Relaxed structures from a DFT study of an adlayer of CH3O on Si-terminated ZrSi2(021) (axes c < a < b)

They can include metastable forms and reference structures, such as a clean host or a free molecule. Learned potentials proposed many of the starting structures, and made any amorphous part.

A slab (CH3OSi36Zr18), relaxed in rev-vdW-DF2 with the first 30 atoms held:
59
Lattice="9.9472 0 0 -3.7619 9.2084 0 0 0 27.5" pbc="T T F"
Si 2.498 0.55 6
Si 4.559 3.619 6
Si 6.621 6.689 6
Si 7.399 1.712 6.352
Si -0.487 4.781 6.352
Si 1.575 7.851 6.352
Zr 9.669 0.187 7.045
Zr 1.783 3.256 7.045
Zr 3.845 6.326 7.045
Zr 4.782 1.242 7.301
Zr 6.844 4.311 7.301
Zr -1.041 7.381 7.301
Si -0.833 2.787 7.993
Si 1.229 5.856 7.993
Si 3.291 8.926 7.993
Si 2.007 0.879 8.345
Si 4.068 3.949 8.345
Si 6.13 7.018 8.345
Si 5.917 2.707 9.291
Si -1.969 5.777 9.291
Si 0.093 8.846 9.291
Si 8.756 0.8 9.642
Si 0.871 3.869 9.642
Si 2.932 6.939 9.642
Zr 3.141 2.345 10.335
Zr 5.202 5.414 10.335
Zr -2.683 8.484 10.335
Zr 6.14 0.33 10.591
Zr 8.202 3.4 10.591
Zr 0.316 6.469 10.591
Si 0.504 1.872 11.272
Si 2.563 4.958 11.257
Si 4.642 8.033 11.27
Si 5.431 3.033 11.652
Si -2.473 6.125 11.659
Si -0.42 9.181 11.661
Si 7.247 1.815 12.595
Si -0.641 4.89 12.59
Si 1.418 7.949 12.588
Si 2.239 2.898 12.971
Si 4.349 6.048 12.957
Si -3.532 9.058 13.023
Zr 4.576 1.35 13.635
Zr 6.657 4.465 13.633
Zr -1.237 7.512 13.646
Zr -0.377 2.475 13.86
Zr 1.699 5.541 13.893
Zr 3.753 8.623 13.857
Si 3.998 3.999 14.325
Si 1.844 0.998 14.559
Si 5.957 7.126 14.555
Si 7.046 1.951 14.938
Si -0.845 5.013 14.93
Si 1.228 8.092 14.93
O 2.939 4.668 15.55
C 3.275 5.013 16.909
H 4.004 5.838 16.915
H 3.694 4.13 17.411
H 2.348 5.326 17.406

A slab (CH3OSi36Zr18), relaxed in rev-vdW-DF2 with the first 30 atoms held:
59
Lattice="9.9472 0 0 -3.7619 9.2084 0 0 0 27.5" pbc="T T F"
Si 2.498 0.55 6
Si 4.559 3.619 6
Si 6.621 6.689 6
Si 7.399 1.712 6.352
Si -0.487 4.781 6.352
Si 1.575 7.851 6.352
Zr 9.669 0.187 7.045
Zr 1.783 3.256 7.045
Zr 3.845 6.326 7.045
Zr 4.782 1.242 7.301
Zr 6.844 4.311 7.301
Zr -1.041 7.381 7.301
Si -0.833 2.787 7.993
Si 1.229 5.856 7.993
Si 3.291 8.926 7.993
Si 2.007 0.879 8.345
Si 4.068 3.949 8.345
Si 6.13 7.018 8.345
Si 5.917 2.707 9.291
Si -1.969 5.777 9.291
Si 0.093 8.846 9.291
Si 8.756 0.8 9.642
Si 0.871 3.869 9.642
Si 2.932 6.939 9.642
Zr 3.141 2.345 10.335
Zr 5.202 5.414 10.335
Zr -2.683 8.484 10.335
Zr 6.14 0.33 10.591
Zr 8.202 3.4 10.591
Zr 0.316 6.469 10.591
Si 0.518 1.894 11.27
Si 2.565 4.941 11.272
Si 4.625 8.027 11.257
Si 5.403 3.042 11.661
Si -2.454 6.102 11.652
Si -0.411 9.195 11.659
Si 7.241 1.81 12.588
Si -0.639 4.884 12.596
Si 1.421 7.96 12.59
Si 2.291 2.918 13.023
Si 4.301 5.968 12.971
Si -3.536 9.117 12.957
Zr 4.586 1.373 13.646
Zr 6.637 4.42 13.635
Zr -1.229 7.534 13.633
Zr -0.371 2.484 13.857
Zr 1.684 5.544 13.859
Zr 3.76 8.61 13.893
Si 6.06 7.068 14.324
Si 1.833 0.986 14.555
Si 3.905 4.067 14.559
Si 7.051 1.953 14.93
Si -0.84 5.02 14.938
Si 1.216 8.082 14.93
O 5.001 7.736 15.55
C 5.337 8.081 16.909
H 6.052 8.918 16.915
H 5.774 7.203 17.405
H 4.408 8.376 17.413

A slab (CH3OSi36Zr18), relaxed in rev-vdW-DF2 with the first 30 atoms held:
59
Lattice="9.9472 0 0 -3.7619 9.2084 0 0 0 27.5" pbc="T T F"
Si 2.498 0.55 6
Si 4.559 3.619 6
Si 6.621 6.689 6
Si 7.399 1.712 6.352
Si -0.487 4.781 6.352
Si 1.575 7.851 6.352
Zr 9.669 0.187 7.045
Zr 1.783 3.256 7.045
Zr 3.845 6.326 7.045
Zr 4.782 1.242 7.301
Zr 6.844 4.311 7.301
Zr -1.041 7.381 7.301
Si -0.833 2.787 7.993
Si 1.229 5.856 7.993
Si 3.291 8.926 7.993
Si 2.007 0.879 8.345
Si 4.068 3.949 8.345
Si 6.13 7.018 8.345
Si 5.917 2.707 9.291
Si -1.969 5.777 9.291
Si 0.093 8.846 9.291
Si 8.756 0.8 9.642
Si 0.871 3.869 9.642
Si 2.932 6.939 9.642
Zr 3.141 2.345 10.335
Zr 5.202 5.414 10.335
Zr -2.683 8.484 10.335
Zr 6.14 0.33 10.591
Zr 8.202 3.4 10.591
Zr 0.316 6.469 10.591
Si 0.504 1.873 11.27
Si 2.565 4.961 11.257
Si 4.643 8.034 11.272
Si 5.432 3.034 11.652
Si -2.473 6.125 11.661
Si -0.421 9.181 11.659
Si 7.246 1.814 12.596
Si -0.638 4.89 12.588
Si 1.416 7.952 12.59
Si 2.232 2.895 12.957
Si 4.349 6.039 12.971
Si -3.536 9.053 13.023
Zr 4.569 1.358 13.632
Zr 6.665 4.462 13.635
Zr -1.237 7.513 13.646
Zr -0.378 2.474 13.857
Zr 1.698 5.541 13.893
Zr 3.752 8.622 13.86
Si 3.995 3.995 14.324
Si 1.842 1 14.555
Si 5.959 7.124 14.559
Si 7.044 1.948 14.938
Si -0.842 5.012 14.93
Si 1.225 8.095 14.93
O 2.976 4.722 15.55
H 2.278 3.305 16.916
C 2.784 4.282 16.909
H 3.763 4.207 17.404
H 2.163 5.032 17.414

A slab (CH3OSi36Zr18), relaxed in rev-vdW-DF2 with the first 30 atoms held:
59
Lattice="9.9472 0 0 -3.7619 9.2084 0 0 0 27.5" pbc="T T F"
Si 2.498 0.55 6
Si 4.559 3.619 6
Si 6.621 6.689 6
Si 7.399 1.712 6.352
Si -0.487 4.781 6.352
Si 1.575 7.851 6.352
Zr 9.669 0.187 7.045
Zr 1.783 3.256 7.045
Zr 3.845 6.326 7.045
Zr 4.782 1.242 7.301
Zr 6.844 4.311 7.301
Zr -1.041 7.381 7.301
Si -0.833 2.787 7.993
Si 1.229 5.856 7.993
Si 3.291 8.926 7.993
Si 2.007 0.879 8.345
Si 4.068 3.949 8.345
Si 6.13 7.018 8.345
Si 5.917 2.707 9.291
Si -1.969 5.777 9.291
Si 0.093 8.846 9.291
Si 8.756 0.8 9.642
Si 0.871 3.869 9.642
Si 2.932 6.939 9.642
Zr 3.141 2.345 10.335
Zr 5.202 5.414 10.335
Zr -2.683 8.484 10.335
Zr 6.14 0.33 10.591
Zr 8.202 3.4 10.591
Zr 0.316 6.469 10.591
Si 0.505 1.873 11.27
Si 2.565 4.961 11.257
Si 4.643 8.034 11.272
Si 5.432 3.034 11.652
Si -2.472 6.125 11.661
Si -0.42 9.181 11.659
Si 7.246 1.814 12.595
Si -0.637 4.89 12.588
Si 1.416 7.952 12.59
Si 2.232 2.895 12.957
Si 4.349 6.04 12.971
Si -3.535 9.053 13.023
Zr 4.57 1.358 13.633
Zr 6.666 4.462 13.635
Zr -1.236 7.513 13.646
Zr -0.378 2.474 13.857
Zr 1.699 5.54 13.894
Zr 3.752 8.622 13.859
Si 3.996 3.995 14.324
Si 1.842 1 14.555
Si 5.959 7.124 14.559
Si 7.044 1.948 14.938
Si -0.841 5.011 14.93
Si 1.225 8.096 14.93
O 2.977 4.722 15.55
H 2.313 3.288 16.916
C 2.788 4.281 16.909
H 3.765 4.239 17.413
H 2.139 5.013 17.406

A slab (CH3OSi36Zr18), relaxed in rev-vdW-DF2 with the first 30 atoms held:
59
Lattice="9.9472 0 0 -3.7619 9.2084 0 0 0 27.5" pbc="T T F"
Si 2.498 0.55 6
Si 4.559 3.619 6
Si 6.621 6.689 6
Si 7.399 1.712 6.352
Si -0.487 4.781 6.352
Si 1.575 7.851 6.352
Zr 9.669 0.187 7.045
Zr 1.783 3.256 7.045
Zr 3.845 6.326 7.045
Zr 4.782 1.242 7.301
Zr 6.844 4.311 7.301
Zr -1.041 7.381 7.301
Si -0.833 2.787 7.993
Si 1.229 5.856 7.993
Si 3.291 8.926 7.993
Si 2.007 0.879 8.345
Si 4.068 3.949 8.345
Si 6.13 7.018 8.345
Si 5.917 2.707 9.291
Si -1.969 5.777 9.291
Si 0.093 8.846 9.291
Si 8.756 0.8 9.642
Si 0.871 3.869 9.642
Si 2.932 6.939 9.642
Zr 3.141 2.345 10.335
Zr 5.202 5.414 10.335
Zr -2.683 8.484 10.335
Zr 6.14 0.33 10.591
Zr 8.202 3.4 10.591
Zr 0.316 6.469 10.591
Si 0.501 1.888 11.257
Si 2.58 4.963 11.27
Si 4.627 8.011 11.272
Si 5.413 3.056 11.659
Si -2.482 6.111 11.661
Si -0.392 9.171 11.652
Si 7.245 1.821 12.59
Si -0.644 4.88 12.588
Si 1.423 7.954 12.596
Si 2.287 2.978 12.957
Si 4.353 5.988 13.024
Si -3.585 9.037 12.97
Zr 4.595 1.395 13.633
Zr 6.648 4.442 13.646
Zr -1.248 7.489 13.635
Zr -0.363 2.471 13.894
Zr 1.691 5.553 13.857
Zr 3.746 8.613 13.859
Si 1.937 0.929 14.324
Si 3.894 4.056 14.556
Si 5.967 7.136 14.559
Si 7.04 1.944 14.93
Si -0.834 5.023 14.93
Si 1.222 8.09 14.938
O 0.878 1.598 15.549
C 1.207 1.922 16.914
H 1.969 2.716 16.937
H 1.582 1.019 17.417
H 0.287 2.269 17.401

A slab (C3H9O3Si36Zr18), relaxed in rev-vdW-DF2 with the first 30 atoms held:
69
Lattice="9.9472 0 0 -3.7619 9.2084 0 0 0 27.5" pbc="T T F"
Si 2.498 0.55 6
Si 4.559 3.619 6
Si 6.621 6.689 6
Si 7.399 1.712 6.352
Si -0.487 4.781 6.352
Si 1.575 7.851 6.352
Zr 9.669 0.187 7.045
Zr 1.783 3.256 7.045
Zr 3.845 6.326 7.045
Zr 4.782 1.242 7.301
Zr 6.844 4.311 7.301
Zr -1.041 7.381 7.301
Si -0.833 2.787 7.993
Si 1.229 5.856 7.993
Si 3.291 8.926 7.993
Si 2.007 0.879 8.345
Si 4.068 3.949 8.345
Si 6.13 7.018 8.345
Si 5.917 2.707 9.291
Si -1.969 5.777 9.291
Si 0.093 8.846 9.291
Si 8.756 0.8 9.642
Si 0.871 3.869 9.642
Si 2.932 6.939 9.642
Zr 3.141 2.345 10.335
Zr 5.202 5.414 10.335
Zr -2.683 8.484 10.335
Zr 6.14 0.33 10.591
Zr 8.202 3.4 10.591
Zr 0.316 6.469 10.591
Si 0.497 1.888 11.243
Si 2.559 4.958 11.243
Si 4.62 8.027 11.243
Si 5.46 3.014 11.647
Si -2.425 6.083 11.647
Si -0.364 9.153 11.647
Si 7.297 1.779 12.581
Si -0.589 4.848 12.581
Si 1.473 7.917 12.581
Si 2.285 2.93 12.937
Si 4.347 6 12.937
Si -3.539 9.069 12.937
Zr 4.637 1.338 13.633
Zr 6.699 4.407 13.634
Zr -1.187 7.476 13.634
Zr -0.335 2.45 13.866
Zr 1.727 5.519 13.866
Zr 3.788 8.588 13.866
Si 1.987 0.897 14.341
Si 4.049 3.967 14.341
Si 6.111 7.037 14.342
Si 7.08 1.925 14.931
Si -0.805 4.994 14.931
Si 1.256 8.064 14.931
O 0.897 1.554 15.569
O 2.958 4.623 15.57
O 5.019 7.693 15.57
H 1.892 2.914 16.794
H 3.941 5.992 16.793
H 5.984 9.074 16.793
C 1.276 2.01 16.876
C 3.336 5.081 16.876
C 5.394 8.154 16.876
H 1.839 1.217 17.393
H 0.354 2.242 17.43
H 3.91 4.294 17.391
H 2.413 5.301 17.432
H 5.982 7.375 17.387
H 4.47 8.357 17.435

A slab (C3H9O3Si36Zr18), relaxed in rev-vdW-DF2 with the first 30 atoms held:
69
Lattice="9.9472 0 0 -3.7619 9.2084 0 0 0 27.5" pbc="T T F"
Si 2.498 0.55 6
Si 4.559 3.619 6
Si 6.621 6.689 6
Si 7.399 1.712 6.352
Si -0.487 4.781 6.352
Si 1.575 7.851 6.352
Zr 9.669 0.187 7.045
Zr 1.783 3.256 7.045
Zr 3.845 6.326 7.045
Zr 4.782 1.242 7.301
Zr 6.844 4.311 7.301
Zr -1.041 7.381 7.301
Si -0.833 2.787 7.993
Si 1.229 5.856 7.993
Si 3.291 8.926 7.993
Si 2.007 0.879 8.345
Si 4.068 3.949 8.345
Si 6.13 7.018 8.345
Si 5.917 2.707 9.291
Si -1.969 5.777 9.291
Si 0.093 8.846 9.291
Si 8.756 0.8 9.642
Si 0.871 3.869 9.642
Si 2.932 6.939 9.642
Zr 3.141 2.345 10.335
Zr 5.202 5.414 10.335
Zr -2.683 8.484 10.335
Zr 6.14 0.33 10.591
Zr 8.202 3.4 10.591
Zr 0.316 6.469 10.591
Si 0.497 1.888 11.242
Si 2.559 4.958 11.243
Si 4.621 8.027 11.243
Si 5.46 3.014 11.647
Si -2.425 6.083 11.647
Si -0.363 9.153 11.647
Si 7.297 1.778 12.581
Si -0.588 4.848 12.581
Si 1.474 7.917 12.581
Si 2.285 2.93 12.937
Si 4.347 5.999 12.937
Si -3.537 9.069 12.937
Zr 4.636 1.338 13.633
Zr 6.698 4.407 13.632
Zr -1.187 7.478 13.633
Zr -0.336 2.45 13.865
Zr 1.727 5.519 13.867
Zr 3.79 8.589 13.869
Si 1.985 0.9 14.346
Si 4.047 3.967 14.343
Si 6.11 7.036 14.341
Si 7.079 1.926 14.931
Si -0.806 4.995 14.93
Si 1.257 8.064 14.931
O 0.893 1.557 15.572
O 2.961 4.626 15.572
O 5.027 7.696 15.573
H 1.804 2.983 16.786
H 3.972 5.984 16.786
H 6.102 9.001 16.79
C 1.264 2.032 16.875
C 3.35 5.085 16.876
C 5.422 8.144 16.878
H 1.901 1.283 17.372
H 0.34 2.184 17.45
H 3.911 4.29 17.393
H 2.433 5.325 17.433
H 5.924 7.322 17.412
H 4.513 8.446 17.417

A slab (C3H9O3Si36Zr18), relaxed in rev-vdW-DF2 with the first 30 atoms held:
69
Lattice="9.9472 0 0 -3.7619 9.2084 0 0 0 27.5" pbc="T T F"
Si 2.498 0.55 6
Si 4.559 3.619 6
Si 6.621 6.689 6
Si 7.399 1.712 6.352
Si -0.487 4.781 6.352
Si 1.575 7.851 6.352
Zr 9.669 0.187 7.045
Zr 1.783 3.256 7.045
Zr 3.845 6.326 7.045
Zr 4.782 1.242 7.301
Zr 6.844 4.311 7.301
Zr -1.041 7.381 7.301
Si -0.833 2.787 7.993
Si 1.229 5.856 7.993
Si 3.291 8.926 7.993
Si 2.007 0.879 8.345
Si 4.068 3.949 8.345
Si 6.13 7.018 8.345
Si 5.917 2.707 9.291
Si -1.969 5.777 9.291
Si 0.093 8.846 9.291
Si 8.756 0.8 9.642
Si 0.871 3.869 9.642
Si 2.932 6.939 9.642
Zr 3.141 2.345 10.335
Zr 5.202 5.414 10.335
Zr -2.683 8.484 10.335
Zr 6.14 0.33 10.591
Zr 8.202 3.4 10.591
Zr 0.316 6.469 10.591
Si 0.502 1.895 11.242
Si 2.563 4.964 11.243
Si 4.625 8.034 11.243
Si 5.46 3.013 11.647
Si -2.425 6.083 11.647
Si -0.363 9.153 11.647
Si 7.298 1.78 12.58
Si -0.587 4.851 12.581
Si 1.475 7.92 12.582
Si 2.275 2.914 12.938
Si 4.337 5.984 12.936
Si -3.549 9.054 12.938
Zr 4.637 1.341 13.634
Zr 6.699 4.41 13.632
Zr -1.186 7.48 13.633
Zr -0.334 2.454 13.865
Zr 1.729 5.522 13.867
Zr 3.791 8.59 13.869
Si 1.979 0.891 14.347
Si 4.043 3.961 14.343
Si 6.107 7.03 14.341
Si 7.08 1.926 14.93
Si -0.806 4.996 14.931
Si 1.256 8.065 14.932
O 0.957 1.653 15.572
O 3.022 4.72 15.571
O 5.082 7.78 15.573
H -0.038 0.282 16.783
H 2.139 3.275 16.786
H 4.335 6.264 16.792
C 0.653 1.129 16.873
C 2.738 4.19 16.875
C 4.824 7.243 16.878
H 1.584 0.805 17.367
H 3.683 3.969 17.397
H 2.17 4.952 17.428
H 5.773 7.139 17.427
H 4.158 7.943 17.402
H 0.177 1.932 17.454

A slab (C3H9O3Si36Zr18), relaxed in rev-vdW-DF2 with the first 30 atoms held:
69
Lattice="9.9472 0 0 -3.7619 9.2084 0 0 0 27.5" pbc="T T F"
Si 2.498 0.55 6
Si 4.559 3.619 6
Si 6.621 6.689 6
Si 7.399 1.712 6.352
Si -0.487 4.781 6.352
Si 1.575 7.851 6.352
Zr 9.669 0.187 7.045
Zr 1.783 3.256 7.045
Zr 3.845 6.326 7.045
Zr 4.782 1.242 7.301
Zr 6.844 4.311 7.301
Zr -1.041 7.381 7.301
Si -0.833 2.787 7.993
Si 1.229 5.856 7.993
Si 3.291 8.926 7.993
Si 2.007 0.879 8.345
Si 4.068 3.949 8.345
Si 6.13 7.018 8.345
Si 5.917 2.707 9.291
Si -1.969 5.777 9.291
Si 0.093 8.846 9.291
Si 8.756 0.8 9.642
Si 0.871 3.869 9.642
Si 2.932 6.939 9.642
Zr 3.141 2.345 10.335
Zr 5.202 5.414 10.335
Zr -2.683 8.484 10.335
Zr 6.14 0.33 10.591
Zr 8.202 3.4 10.591
Zr 0.316 6.469 10.591
Si 0.502 1.895 11.242
Si 2.564 4.966 11.244
Si 4.625 8.035 11.242
Si 5.46 3.014 11.646
Si -2.424 6.083 11.648
Si -0.363 9.151 11.646
Si 7.298 1.782 12.58
Si -0.586 4.851 12.583
Si 1.476 7.917 12.58
Si 2.274 2.912 12.93
Si 4.336 5.985 12.943
Si -3.548 9.053 12.938
Zr 4.637 1.339 13.629
Zr 6.7 4.411 13.635
Zr -1.185 7.48 13.635
Zr -0.333 2.454 13.866
Zr 1.73 5.516 13.874
Zr 3.791 8.595 13.864
Si 1.981 0.893 14.345
Si 4.046 3.958 14.335
Si 6.103 7.032 14.348
Si 7.079 1.927 14.931
Si -0.808 4.997 14.934
Si 1.258 8.062 14.929
O 0.961 1.662 15.567
O 3.006 4.665 15.58
O 5.086 7.8 15.574
H 0.017 0.288 16.816
H 2.778 2.982 16.791
H 4.009 6.46 16.75
C 0.68 1.161 16.881
C 2.767 4.078 16.868
C 4.755 7.258 16.862
H 1.782 4.416 17.219
H 5.665 6.863 17.342
H 1.621 0.878 17.379
H 0.182 1.964 17.444
H 4.331 8.072 17.468
H 3.552 4.402 17.569

A slab (C4H12O4Si36Zr18), relaxed in rev-vdW-DF2 with the first 30 atoms held:
74
Lattice="9.9472 0 0 -3.7619 9.2084 0 0 0 27.5" pbc="T T F"
Si 2.498 0.55 6
Si 4.559 3.619 6
Si 6.621 6.689 6
Si 7.399 1.712 6.352
Si -0.487 4.781 6.352
Si 1.575 7.851 6.352
Zr 9.669 0.187 7.045
Zr 1.783 3.256 7.045
Zr 3.845 6.326 7.045
Zr 4.782 1.242 7.301
Zr 6.844 4.311 7.301
Zr -1.041 7.381 7.301
Si -0.833 2.787 7.993
Si 1.229 5.856 7.993
Si 3.291 8.926 7.993
Si 2.007 0.879 8.345
Si 4.068 3.949 8.345
Si 6.13 7.018 8.345
Si 5.917 2.707 9.291
Si -1.969 5.777 9.291
Si 0.093 8.846 9.291
Si 8.756 0.8 9.642
Si 0.871 3.869 9.642
Si 2.932 6.939 9.642
Zr 3.141 2.345 10.335
Zr 5.202 5.414 10.335
Zr -2.683 8.484 10.335
Zr 6.14 0.33 10.591
Zr 8.202 3.4 10.591
Zr 0.316 6.469 10.591
Si 2.562 4.953 11.241
Si 4.635 8.053 11.243
Si 0.516 1.901 11.27
Si -2.428 6.089 11.636
Si 5.447 3.015 11.651
Si -0.373 9.181 11.663
Si 7.27 1.79 12.594
Si -0.602 4.853 12.581
Si 1.451 7.935 12.565
Si 4.311 6.017 12.91
Si -3.619 9.07 12.89
Si 2.267 2.841 12.987
Zr 6.681 4.432 13.634
Zr -1.235 7.515 13.629
Zr 4.652 1.353 13.695
Zr 1.707 5.518 13.826
Zr -0.363 2.456 13.886
Zr 3.749 8.603 13.881
Si 4.032 4.037 14.292
Si 6.079 7.06 14.328
Si 2 0.819 14.671
Si 7.066 1.958 14.945
Si -0.827 5.017 14.928
Si 1.224 8.007 14.9
O 3 4.751 15.537
O 0.685 1.507 15.627
O 3.329 1.53 15.649
O 5.072 7.813 15.568
H 1.93 3.483 16.794
H 4.384 6.27 16.787
H 9.121 0.985 16.93
C 0.266 1.113 16.939
C 2.662 4.3 16.852
C 4.837 7.266 16.872
C 3.699 1.068 16.952
H -0.059 9.171 16.988
H 0.752 0.166 17.221
H 4.714 1.433 17.17
H 3.57 3.956 17.374
H 2.218 5.152 17.389
H 5.792 7.193 17.417
H 4.15 7.94 17.402
H 2.994 1.458 17.703
H 0.536 1.903 17.659

A slab (C4H12O4Si36Zr18), relaxed in rev-vdW-DF2 with the first 30 atoms held:
74
Lattice="9.9472 0 0 -3.7619 9.2084 0 0 0 27.5" pbc="T T F"
Si 2.498 0.55 6
Si 4.559 3.619 6
Si 6.621 6.689 6
Si 7.399 1.712 6.352
Si -0.487 4.781 6.352
Si 1.575 7.851 6.352
Zr 9.669 0.187 7.045
Zr 1.783 3.256 7.045
Zr 3.845 6.326 7.045
Zr 4.782 1.242 7.301
Zr 6.844 4.311 7.301
Zr -1.041 7.381 7.301
Si -0.833 2.787 7.993
Si 1.229 5.856 7.993
Si 3.291 8.926 7.993
Si 2.007 0.879 8.345
Si 4.068 3.949 8.345
Si 6.13 7.018 8.345
Si 5.917 2.707 9.291
Si -1.969 5.777 9.291
Si 0.093 8.846 9.291
Si 8.756 0.8 9.642
Si 0.871 3.869 9.642
Si 2.932 6.939 9.642
Zr 3.141 2.345 10.335
Zr 5.202 5.414 10.335
Zr -2.683 8.484 10.335
Zr 6.14 0.33 10.591
Zr 8.202 3.4 10.591
Zr 0.316 6.469 10.591
Si 2.56 4.953 11.243
Si 0.502 1.872 11.273
Si 4.639 8.047 11.267
Si -2.449 6.128 11.632
Si 5.429 3.011 11.656
Si -0.413 9.184 11.66
Si -0.638 4.857 12.584
Si 1.445 7.95 12.568
Si 7.189 1.856 12.694
Si 4.344 6.104 12.944
Si 2.242 2.885 12.977
Si -3.514 9.059 13.006
Zr 6.632 4.518 13.595
Zr -1.221 7.5 13.637
Zr 4.548 1.339 13.702
Zr -0.383 2.45 13.86
Zr 1.676 5.531 13.877
Zr 3.773 8.677 13.864
Si 4.005 4.067 14.259
Si 1.842 0.976 14.542
Si 5.968 7.147 14.528
Si -0.885 4.983 14.92
Si 1.277 8.048 14.894
O 8.077 1.433 15.542
O 2.946 4.637 15.545
Si 6.836 2.768 15.666
O 5.379 1.828 15.86
H 9.425 0.187 16.504
H 4.042 5.952 16.747
C 8.672 0.932 16.785
C 3.348 5.102 16.844
H 3.779 1.289 17.046
C 4.877 1.315 17.108
H 6.803 5.253 17.071
H 5.249 0.29 17.272
H 9.133 1.763 17.336
O 7.125 3.185 17.258
H 7.886 0.469 17.4
H 3.835 4.278 17.388
H 2.441 5.418 17.378
C 7.091 4.492 17.817
H 5.207 1.965 17.93
H -1.86 4.75 18.211
H 6.364 4.511 18.646

A slab (C4H12O4Si36Zr18), relaxed in rev-vdW-DF2 with the first 30 atoms held:
74
Lattice="9.9472 0 0 -3.7619 9.2084 0 0 0 27.5" pbc="T T F"
Si 2.498 0.55 6
Si 4.559 3.619 6
Si 6.621 6.689 6
Si 7.399 1.712 6.352
Si -0.487 4.781 6.352
Si 1.575 7.851 6.352
Zr 9.669 0.187 7.045
Zr 1.783 3.256 7.045
Zr 3.845 6.326 7.045
Zr 4.782 1.242 7.301
Zr 6.844 4.311 7.301
Zr -1.041 7.381 7.301
Si -0.833 2.787 7.993
Si 1.229 5.856 7.993
Si 3.291 8.926 7.993
Si 2.007 0.879 8.345
Si 4.068 3.949 8.345
Si 6.13 7.018 8.345
Si 5.917 2.707 9.291
Si -1.969 5.777 9.291
Si 0.093 8.846 9.291
Si 8.756 0.8 9.642
Si 0.871 3.869 9.642
Si 2.932 6.939 9.642
Zr 3.141 2.345 10.335
Zr 5.202 5.414 10.335
Zr -2.683 8.484 10.335
Zr 6.14 0.33 10.591
Zr 8.202 3.4 10.591
Zr 0.316 6.469 10.591
Si 2.556 4.945 11.245
Si 4.632 8.05 11.248
Si 0.513 1.891 11.266
Si 5.445 3.013 11.648
Si -2.427 6.091 11.636
Si -0.373 9.178 11.663
Si 7.264 1.784 12.594
Si -0.602 4.855 12.581
Si 1.45 7.929 12.57
Si 4.316 6.035 12.908
Si -3.606 9.083 12.9
Si 2.277 2.855 12.979
Zr 6.68 4.426 13.625
Zr -1.241 7.52 13.64
Zr 4.644 1.352 13.688
Zr 1.704 5.507 13.842
Zr -0.367 2.452 13.865
Zr 3.75 8.602 13.889
Si 4.043 4.044 14.275
Si 6.075 7.049 14.332
Si 2.011 0.838 14.696
Si 7.069 1.961 14.947
Si -0.834 5.019 14.925
Si 1.221 8.008 14.905
O 0.656 1.506 15.623
O 2.984 4.623 15.553
O 5.021 7.725 15.576
O 3.332 1.571 15.661
C 3.385 5.109 16.84
C 3.789 1.135 16.948
C 0.678 2.08 16.937
H 3.19 6.189 16.897
C 5.424 8.118 16.893
H 6.501 8.348 16.904
H 4.864 1.359 17.026
H 1.35 2.95 16.961
H 4.458 4.913 16.999
H 3.645 0.045 17.067
H -0.348 2.404 17.167
H 4.848 9.009 17.179
H 2.797 4.588 17.613
H 5.22 7.295 17.597
H 1.002 1.325 17.671
H 3.243 1.671 17.739

A slab (C4H12O4Si36Zr18), relaxed in rev-vdW-DF2 with the first 30 atoms held:
74
Lattice="9.9472 0 0 -3.7619 9.2084 0 0 0 27.5" pbc="T T F"
Si 2.498 0.55 6
Si 4.559 3.619 6
Si 6.621 6.689 6
Si 7.399 1.712 6.352
Si -0.487 4.781 6.352
Si 1.575 7.851 6.352
Zr 9.669 0.187 7.045
Zr 1.783 3.256 7.045
Zr 3.845 6.326 7.045
Zr 4.782 1.242 7.301
Zr 6.844 4.311 7.301
Zr -1.041 7.381 7.301
Si -0.833 2.787 7.993
Si 1.229 5.856 7.993
Si 3.291 8.926 7.993
Si 2.007 0.879 8.345
Si 4.068 3.949 8.345
Si 6.13 7.018 8.345
Si 5.917 2.707 9.291
Si -1.969 5.777 9.291
Si 0.093 8.846 9.291
Si 8.756 0.8 9.642
Si 0.871 3.869 9.642
Si 2.932 6.939 9.642
Zr 3.141 2.345 10.335
Zr 5.202 5.414 10.335
Zr -2.683 8.484 10.335
Zr 6.14 0.33 10.591
Zr 8.202 3.4 10.591
Zr 0.316 6.469 10.591
Si 2.556 4.945 11.245
Si 4.633 8.05 11.248
Si 0.513 1.891 11.266
Si 5.446 3.013 11.648
Si -2.427 6.091 11.636
Si -0.373 9.178 11.663
Si 7.264 1.784 12.594
Si -0.601 4.855 12.58
Si 1.451 7.929 12.57
Si 4.316 6.036 12.908
Si -3.606 9.084 12.9
Si 2.277 2.856 12.979
Zr 6.681 4.426 13.624
Zr -1.241 7.52 13.64
Zr 4.644 1.352 13.688
Zr 1.704 5.507 13.842
Zr -0.366 2.452 13.864
Zr 3.75 8.602 13.889
Si 4.044 4.044 14.273
Si 6.075 7.05 14.332
Si 2.011 0.839 14.696
Si 7.069 1.962 14.947
Si -0.833 5.019 14.925
Si 1.222 8.008 14.905
O 0.656 1.508 15.623
O 2.986 4.624 15.553
O 5.022 7.726 15.576
O 3.332 1.571 15.661
C 3.392 5.11 16.839
C 3.789 1.131 16.948
C 0.683 2.089 16.934
H 3.188 6.189 16.899
C 5.427 8.125 16.89
H 6.504 8.355 16.899
H 4.863 1.358 17.026
H 1.359 2.955 16.953
H 4.468 4.923 16.99
H 3.646 0.042 17.064
H -0.341 2.42 17.163
H 4.852 9.019 17.173
H 2.813 4.582 17.615
H 5.224 7.306 17.599
H 1.003 1.336 17.672
H 3.242 1.665 17.74
